Relaxed crystal structures

CuInSiTe4 (I-4), relaxed in r2SCAN:
{"group": "I-4", "cell": {"a": 6.251, "c": 11.353}, "sites": [["Cu", "2a", 0, 0, 0], ["In", "2b", 0, 0, 0.5], ["Si", "2c", 0, 0.5, 0.25], ["Te", "8g", 0.2304, 0.2363, 0.137]]}
